Relaxed structures: Fm-3m Au(111) on I41/a ZrGeO4(001)

10 cells of Au(111) on 3 of ZrGeO4(001), with [1-21] along [100]; the film is strained by +0.5% and −3.3% in the plane and +1.9% along its normal. The learned potential PET-MAD placed the film on the substrate, for up to three pairs of terminations. DFT then relaxed up to 6 Å on each side of the interface, with the rest of the substrate held and the rest of the film rigid, and the same atoms of each slab alone.

The interface (Au50Ge21O84Zr21), relaxed in r2SCAN+rVV10:
176
Lattice="4.8685 0 0 0 14.6057 0 0 0 43.2" pbc="T T F"
O 1.043 1.234 6.653
O 3.822 3.633 6.653
O 1.043 6.102 6.653
O 3.822 8.502 6.653
O 1.043 10.971 6.653
O 3.822 13.37 6.653
Ge 0 4.867 7.387
Ge 0 9.735 7.387
Ge 0 14.604 7.387
Zr 2.433 2.433 7.614
Zr 2.433 7.302 7.614
Zr 2.433 12.17 7.614
O 3.622 0.885 8.325
O 1.246 3.982 8.324
O 3.622 5.753 8.325
O 1.246 8.851 8.324
O 3.622 10.622 8.325
O 1.246 13.719 8.324
O 1.318 1.591 9.354
O 3.55 3.276 9.354
O 1.318 6.46 9.354
O 3.55 8.145 9.354
O 1.318 11.328 9.354
O 3.55 13.014 9.354
Ge 0 2.434 10.179
Zr 2.434 4.867 10.169
Ge 0 7.303 10.179
Zr 2.434 9.736 10.169
Ge 0 12.171 10.179
Zr 2.434 14.604 10.169
O 4.026 1.128 11.03
O 0.843 3.741 11.029
O 4.026 5.996 11.03
O 0.843 8.609 11.029
O 4.026 10.865 11.03
O 0.843 13.478 11.029
O 1.594 1.137 11.952
O 3.275 3.732 11.952
O 1.594 6.005 11.952
O 3.275 8.6 11.952
O 1.594 10.874 11.952
O 3.275 13.469 11.952
Zr 0 0 12.82
Ge 2.434 2.434 12.82
Zr 0 4.869 12.82
Ge 2.434 7.303 12.82
Zr 0 9.737 12.82
Ge 2.434 12.171 12.82
O 3.732 1.594 13.688
O 1.137 3.274 13.688
O 3.732 6.463 13.688
O 1.137 8.143 13.688
O 3.732 11.331 13.688
O 1.137 13.012 13.688
O 1.137 0.84 14.59
O 3.732 4.028 14.59
O 1.137 5.709 14.59
O 3.732 8.897 14.59
O 1.137 10.577 14.59
O 3.732 13.765 14.59
Ge 2.434 0 15.458
Zr 0 2.434 15.458
Ge 2.434 4.869 15.458
Zr 0 7.303 15.458
Ge 2.434 9.737 15.458
Zr 0 12.171 15.458
O 3.275 1.297 16.326
O 1.594 3.571 16.326
O 3.275 6.166 16.326
O 1.594 8.44 16.326
O 3.275 11.034 16.326
O 1.594 13.308 16.326
O 0.84 1.297 17.228
O 4.028 3.571 17.228
O 0.84 6.166 17.228
O 4.028 8.44 17.228
O 0.84 11.034 17.228
O 4.028 13.308 17.228
Ge 0 0 18.096
Zr 2.434 2.434 18.096
Ge 0 4.869 18.096
Zr 2.434 7.303 18.096
Ge 0 9.737 18.096
Zr 2.434 12.171 18.096
O 3.571 0.84 18.964
O 1.297 4.028 18.964
O 3.571 5.709 18.964
O 1.297 8.897 18.964
O 3.571 10.577 18.964
O 1.297 13.765 18.964
O 1.304 1.594 19.879
O 3.564 3.279 19.884
O 1.303 6.461 19.887
O 3.565 8.145 19.887
O 1.304 11.327 19.885
O 3.564 13.012 19.879
Zr 2.434 0 20.742
Ge 0.003 2.438 20.734
Zr 2.435 4.87 20.749
Ge 0 7.304 20.745
Ge 4.864 12.166 20.736
Zr 2.433 9.736 20.75
O 4.027 1.123 21.561
O 0.843 3.752 21.567
O 4.022 5.993 21.577
O 0.847 8.614 21.579
O 4.024 10.853 21.57
O 0.841 13.481 21.562
O 1.556 1.172 22.566
O 3.318 3.693 22.586
O 1.553 6.033 22.583
O 3.316 8.572 22.586
O 1.548 10.911 22.588
O 3.309 13.436 22.566
Zr 4.867 0.001 23.304
Zr 0.002 4.86 23.337
Zr 4.865 9.745 23.344
Ge 2.436 2.427 23.494
Ge 2.434 7.302 23.487
Ge 2.429 12.179 23.494
O 3.678 1.406 24.226
O 1.176 3.418 24.226
O 3.677 6.299 24.239
O 1.189 8.299 24.24
O 3.689 11.191 24.229
O 1.19 13.202 24.228
Au 3.647 0.659 26.828
Au 3.639 3.609 26.812
Au 1.189 5.065 26.785
Au 3.632 6.507 26.839
Au 1.213 7.98 26.842
Au 3.662 9.424 26.781
Au 1.207 10.877 26.803
Au 3.636 12.358 26.849
Au 1.206 13.826 26.831
Au 1.21 2.124 26.854
Au 0.476 6.506 29.249
Au 2.91 7.966 29.244
Au 0.477 0.662 29.258
Au 2.914 2.132 29.256
Au 0.475 3.591 29.263
Au 2.905 5.046 29.258
Au 0.471 9.427 29.263
Au 2.909 10.879 29.256
Au 0.482 12.337 29.257
Au 2.912 13.803 29.255
Au 2.151 0.659 31.649
Au 4.586 2.12 31.649
Au 2.151 3.581 31.649
Au 4.586 5.041 31.649
Au 2.151 6.502 31.649
Au 4.586 7.962 31.649
Au 2.151 9.423 31.649
Au 4.586 10.883 31.649
Au 2.151 12.344 31.649
Au 4.586 13.805 31.649
Au 3.779 0.654 34.071
Au 1.344 2.114 34.071
Au 3.779 3.575 34.071
Au 1.344 5.036 34.071
Au 3.779 6.496 34.071
Au 1.344 7.957 34.071
Au 3.779 9.417 34.071
Au 1.344 10.878 34.071
Au 3.779 12.338 34.071
Au 1.344 13.799 34.071
Au 0.54 0.655 36.556
Au 2.975 2.116 36.556
Au 0.54 3.576 36.556
Au 2.975 5.037 36.556
Au 0.54 6.497 36.556
Au 2.975 7.958 36.556
Au 0.54 9.418 36.556
Au 2.975 10.879 36.556
Au 0.54 12.339 36.556
Au 2.975 13.8 36.556

The strained slab of Fm-3m Au(111) alone (Au50), relaxed in r2SCAN+rVV10:
50
Lattice="4.8685 0 0 0 14.6057 0 0 0 23.04" pbc="T T F"
Au 3.613 0.68 6.686
Au 1.178 2.141 6.683
Au 3.612 3.601 6.684
Au 1.178 5.062 6.683
Au 3.613 6.521 6.685
Au 1.178 7.982 6.686
Au 3.613 9.444 6.689
Au 1.179 10.906 6.69
Au 3.613 12.366 6.679
Au 1.179 13.825 6.686
Au 0.418 0.672 9.133
Au 2.851 2.132 9.133
Au 0.417 3.592 9.132
Au 2.851 5.052 9.133
Au 0.417 6.513 9.133
Au 2.851 7.975 9.133
Au 0.418 9.436 9.133
Au 2.852 10.899 9.133
Au 0.417 12.358 9.133
Au 2.852 13.817 9.132
Au 2.087 0.667 11.528
Au 4.521 2.128 11.528
Au 2.087 3.589 11.528
Au 4.521 5.049 11.528
Au 2.087 6.51 11.528
Au 4.521 7.97 11.528
Au 2.087 9.431 11.528
Au 4.521 10.891 11.528
Au 2.087 12.352 11.528
Au 4.521 13.813 11.528
Au 3.714 0.662 13.95
Au 1.28 2.122 13.95
Au 3.714 3.583 13.95
Au 1.28 5.044 13.95
Au 3.714 6.504 13.95
Au 1.28 7.965 13.95
Au 3.714 9.425 13.95
Au 1.28 10.886 13.95
Au 3.714 12.346 13.95
Au 1.28 13.807 13.95
Au 0.476 0.663 16.435
Au 2.91 2.124 16.435
Au 0.476 3.584 16.435
Au 2.91 5.045 16.435
Au 0.476 6.505 16.435
Au 2.91 7.966 16.435
Au 0.476 9.426 16.435
Au 2.91 10.887 16.435
Au 0.476 12.348 16.435
Au 2.91 13.808 16.435
